Relaxed point defects in OZn2H2 (I-4m2)

Each is one defect in a periodic cell, named by the atoms that it adds and removes. Nearby atoms may have rearranged, and its site needn't be the most stable one. Unless it was free, the lattice is the bulk crystal's, which may come from another functional.

One Zn vacancy (H34O17Zn33), relaxed in r2SCAN:
84
Lattice="-4.5147 7.5245 -6.2249 -7.5245 -4.5147 -6.2249 -7.5245 -4.5147 6.2249" pbc="T T T"
Zn -12.083 1.653 -11.078
H -13.592 1.622 -10.316
H -10.589 1.586 -10.28
H -12.011 0.043 -8.256
H -15.032 0.046 -8.234
H -9.019 -0.098 -8.139
H -8.917 2.863 -8.126
Zn -12.046 -1.447 -7.48
Zn -9.032 4.433 -7.458
Zn -11.988 1.542 -7.399
Zn -9.003 -1.591 -7.306
Zn -8.974 1.39 -7.322
O -7.543 -4.367 -6.162
O -16.552 -1.451 -6.164
O -13.531 -1.503 -6.196
O -13.495 1.521 -6.173
O -7.521 -1.753 -6.095
O -10.582 -1.535 -6.138
O -10.515 1.467 -6.124
O -7.556 4.47 -6.122
O -7.505 1.36 -6.03
H -7.528 -3.396 -5.889
Zn -11.197 -3.011 -5.13
Zn -13.841 -2.981 -4.957
Zn -16.678 -2.942 -4.927
Zn -7.49 -0.265 -4.87
Zn -13.477 0.01 -4.923
Zn -10.5 -0.031 -4.87
Zn -7.536 2.934 -4.888
Zn -10.522 3.004 -4.92
Zn -4.512 3.067 -4.864
Zn -16.494 0.006 -4.787
H -9.024 -0.137 -4.064
H -14.865 -0.025 -4.068
H -11.996 -0.029 -4.077
H -12.018 3.016 -4.097
H -9.043 2.997 -4.075
H -6.025 3.037 -4.069
H -15.198 -2.987 -4.039
H -12.329 -3.008 -3.999
H -5.994 -0.089 -4.037
H -5.482 -3.093 -3.611
H -10.537 -4.471 -1.959
H -7.507 -4.499 -2.008
H -7.56 -1.493 -1.995
H -4.445 -1.511 -1.957
H -7.547 1.533 -1.99
H -4.5 1.511 -1.987
H -13.528 -4.552 -1.889
H -13.517 -1.546 -1.864
H -10.58 -1.488 -1.926
H -13.536 1.511 -1.898
H -10.585 1.536 -1.946
Zn -7.52 -2.999 -1.189
Zn -7.567 0.017 -1.201
Zn -4.562 -0.034 -1.235
Zn -1.581 0.022 -1.188
Zn -10.496 3.062 -1.211
Zn -7.535 3.064 -1.195
Zn -13.54 -6.069 -1.063
Zn -10.52 -5.997 -1.142
Zn -13.538 -3.068 -1.064
Zn -10.547 -2.995 -1.11
Zn -13.555 -0.023 -1.102
Zn -10.577 0.027 -1.128
O -6.007 -3.021 0.04
O -11.99 -6.039 0.122
O -9.009 -2.99 0.086
O -9.047 0.038 0.081
O -6.05 0.024 0.051
O -3.06 0.013 0.099
O -12.02 -2.994 0.166
O -12.054 0.106 0.153
Zn -9.007 -4.512 1.319
Zn -9.018 -1.478 1.322
Zn -6.026 -1.51 1.277
Zn -3.054 -1.532 1.312
Zn -12.023 -4.542 1.378
H -10.512 -1.454 2.147
H -7.507 -1.482 2.118
H -4.547 -1.488 2.128
H -10.49 -4.523 2.154
H -9.087 -3.031 4.212
H -6 -2.991 4.203
